Relaxed surfaces of Ti5Co5Sn2C3 (I4/mmm)

Miller indices refer to the conventional cell with roughly a = 4.3 Å, c = 40.0 Å. A slab's termination, or an adsorbate's site, needn't be the most stable one. Unless it was free, the lattice is the bulk crystal's, which may come from another functional.

A (001) slab (12 C, 20 Co, 8 Sn and 20 Ti atoms, net moment 0.3 μB), relaxed in r2SCAN with the first 42 atoms held:
60
Lattice="4.3124 0 0 0 4.3124 0 0 0 52.1768" pbc="T T F"
Co 2.156 0 12.146
Co 0 2.156 12.146
Ti 0 0 13.643
Sn 2.156 2.156 13.642
Co 2.156 0 15.146
Co 0 2.156 15.146
Ti 2.156 2.156 16.65
Sn 0 0 16.651
Co 2.156 0 18.147
Co 0 2.156 18.147
Sn 2.156 2.156 19.643
Ti 0 0 19.673
Co 2.156 0 21.03
Co 0 2.156 21.03
Ti 0 0 22.942
C 2.156 0 22.9
C 0 2.156 22.9
Ti 2.156 2.156 22.942
C 0 0 25.04
Ti 2.156 0 25.04
Ti 0 2.156 25.04
C 2.156 2.156 25.04
Ti 0 0 27.137
Ti 2.156 2.156 27.138
C 2.156 0 27.179
C 0 2.156 27.179
Co 2.156 0 29.049
Co 0 2.156 29.049
Ti 0 0 30.407
Sn 2.156 2.156 30.437
Co 2.156 0 31.933
Co 0 2.156 31.933
Sn 0 0 33.429
Ti 2.156 2.156 33.43
Co 2.156 0 34.933
Co 0 2.156 34.933
Ti 0 0 36.437
Sn 2.156 2.156 36.438
Co 2.156 0 37.934
Co 0 2.156 37.934
Sn 0 0 39.43
Ti 2.156 2.156 39.46
C 2.156 0 7.32
C 0 2.156 7.32
Ti 0 0 7.501
Ti 2.156 2.156 7.465
Co 2.156 0 9.248
Co 0 2.156 9.248
Sn 0 0 10.65
Ti 2.156 2.156 10.608
Co 2.156 0 40.807
Co 0 2.156 40.807
Ti 0 0 42.691
C 2.156 0 42.697
C 0 2.156 42.697
Ti 2.156 2.156 42.697
Ti 2.156 0 44.755
Ti 0 2.156 44.755
C 2.156 2.156 44.843
C 0 0 44.854

A (001) slab (12 C, 20 Co, 8 Sn and 20 Ti atoms, net moment 1.3 μB), relaxed in r2SCAN with the first 46 atoms held:
60
Lattice="4.3124 0 0 0 4.3124 0 0 0 52.7781" pbc="T T F"
Sn 0 0 11.855
Ti 2.156 2.156 11.854
Co 2.156 0 13.351
Co 0 2.156 13.351
Sn 2.156 2.156 14.847
Ti 0 0 14.877
Co 2.156 0 16.235
Co 0 2.156 16.235
Ti 0 0 18.147
C 2.156 0 18.104
C 0 2.156 18.104
Ti 2.156 2.156 18.146
C 0 0 20.244
Ti 2.156 0 20.244
Ti 0 2.156 20.244
C 2.156 2.156 20.244
Ti 0 0 22.341
Ti 2.156 2.156 22.342
C 2.156 0 22.384
C 0 2.156 22.384
Co 2.156 0 24.253
Co 0 2.156 24.253
Ti 0 0 25.611
Sn 2.156 2.156 25.641
Co 2.156 0 27.137
Co 0 2.156 27.137
Sn 0 0 28.633
Ti 2.156 2.156 28.634
Co 2.156 0 30.138
Co 0 2.156 30.138
Ti 0 0 31.641
Sn 2.156 2.156 31.642
Co 2.156 0 33.138
Co 0 2.156 33.138
Sn 0 0 34.634
Ti 2.156 2.156 34.664
Co 2.156 0 36.022
Co 0 2.156 36.022
Ti 0 0 37.933
C 2.156 0 37.891
C 0 2.156 37.891
Ti 2.156 2.156 37.934
C 0 0 40.031
Ti 2.156 0 40.031
Ti 0 2.156 40.031
C 2.156 2.156 40.031
Co 2.156 0 7.504
Co 0 2.156 7.504
Ti 0 0 8.776
Sn 2.156 2.156 8.85
Co 2.156 0 10.4
Co 0 2.156 10.4
Ti 0 0 42.143
Ti 2.156 2.156 42.123
C 2.156 0 42.167
C 0 2.156 42.167
Co 2.156 0 44.051
Co 0 2.156 44.051
Ti 2.156 2.156 45.321
Sn 0 0 45.582
